Relaxed structures: In0.8125Ga0.1875As/In0.6875Al0.3125As0.125P0.875 on In0.625Al0.375As(001)

Each layer is strained to the substrate's lattice, and an alloy is one quasirandom cell.

Bulk In0.6875Al0.3125As0.125P0.875, strained in its (001) plane (5 Al, 2 As, 11 In and 14 P atoms), relaxed in r2SCAN+rVV10:
32
Lattice="8.3835 0 0 0 8.3835 0 0 0 11.193" pbc="T T T"
In 0.01 0.038 0.703
In 4.185 0.077 0.746
In 0.002 4.149 0.7
In 4.192 4.104 0.746
P 6.29 0.007 2.142
P 2.098 0.122 2.2
P 2.085 4.071 2.229
P 6.299 4.184 2.174
Al 2.103 2.073 3.575
In 6.274 2.079 3.602
In 2.114 6.312 3.57
In 6.267 6.305 3.59
P 0.108 1.985 4.895
P 4.079 2.089 4.978
P 8.38 6.399 5.008
P 4.192 6.297 5.09
Al 0.007 0.041 6.278
Al 4.183 0.034 6.29
In 0.036 4.155 6.252
Al 4.146 4.164 6.26
P 2.09 0.009 7.503
P 6.292 0.122 7.556
As 6.189 4.08 7.649
P 2.193 4.188 7.596
Al 6.278 2.036 9.033
In 2.114 2.073 9.01
In 2.073 6.312 8.982
In 6.313 6.352 9.006
P 4.293 2.074 10.38
P 8.29 2.087 10.356
P 0.018 6.29 10.479
As 4.176 6.295 10.509

A superlattice of the two layers (6 Al, 26 As, 5 Ga, 37 In and 22 P atoms), relaxed in r2SCAN:
96
Lattice="8.3835 0 0 0 8.3835 0 0 0 35.0628" pbc="T T T"
In 4.183 0.002 0.791
In 0.001 4.197 0.816
Ga 4.181 4.2 0.785
In 0.001 8.379 0.847
As 2.199 4.198 2.231
As 6.179 4.264 2.268
As 2.118 0 2.36
As 6.256 8.292 2.393
In 2.144 2.141 3.832
In 6.246 2.126 3.809
In 2.131 6.247 3.838
Ga 6.237 6.239 3.784
As 8.268 6.268 5.207
As 8.381 2.1 5.305
As 4.295 6.192 5.333
As 4.202 2.194 5.431
Ga 4.221 4.213 6.821
In 8.367 4.21 6.821
In 4.213 8.362 6.831
In 8.361 8.354 6.821
As 2.202 4.208 8.248
As 6.191 4.193 8.283
As 6.279 0.003 8.406
As 2.105 8.377 8.37
In 2.146 2.141 9.892
In 6.25 2.14 9.901
In 6.245 6.248 9.892
In 2.144 6.251 9.883
As 8.379 2.115 11.404
As 0.003 6.267 11.368
As 4.211 2.201 11.544
As 4.195 6.194 11.51
In 8.355 8.361 12.926
Ga 4.216 4.22 12.977
In 8.363 4.212 12.957
In 4.215 8.37 12.978
As 2.19 4.201 14.366
As 2.078 0.001 14.457
As 6.201 4.293 14.471
As 6.3 8.275 14.563
In 2.109 2.128 15.952
In 6.277 2.119 15.962
In 2.106 6.264 15.964
Ga 6.273 6.258 15.997
As 4.269 6.268 17.449
As 8.304 6.256 17.433
As 0.006 2.125 17.49
As 4.188 2.117 17.508
In 0.006 8.376 19
In 4.185 8.377 18.996
In 0.008 4.197 19.067
In 4.181 4.2 19.069
P 6.275 8.374 20.428
P 2.109 0.077 20.486
P 6.286 4.201 20.502
P 2.095 4.116 20.572
Al 2.112 2.061 21.851
In 6.261 2.069 21.888
In 2.112 6.325 21.929
In 6.263 6.316 21.917
P 0.108 1.979 23.171
P 4.074 2.085 23.276
P 8.37 6.4 23.337
P 4.198 6.299 23.424
Al 0.004 0.049 24.579
Al 4.182 0.039 24.599
In 0.031 4.141 24.556
Al 4.144 4.157 24.571
P 2.087 0.011 25.798
P 6.292 0.127 25.856
P 2.189 4.185 25.903
As 6.188 4.075 25.962
Al 6.277 2.024 27.336
In 2.113 2.065 27.309
In 2.073 6.321 27.282
In 6.312 6.359 27.31
P 8.291 2.067 28.65
P 4.291 2.053 28.676
P 0.02 6.308 28.783
As 4.173 6.313 28.818
In 0.014 0.045 30.229
In 0.002 4.141 30.153
In 4.189 4.094 30.203
In 4.18 0.085 30.277
P 6.302 4.172 31.608
P 6.291 0.015 31.677
P 2.081 4.046 31.668
P 2.097 0.137 31.753
In 2.107 6.256 33.017
Al 2.097 2.123 33.108
In 6.288 2.119 33.099
In 6.272 6.261 33.053
P 0.094 2.093 34.436
P 0.007 6.292 34.45
P 4.103 2.204 34.478
P 4.181 6.185 34.51
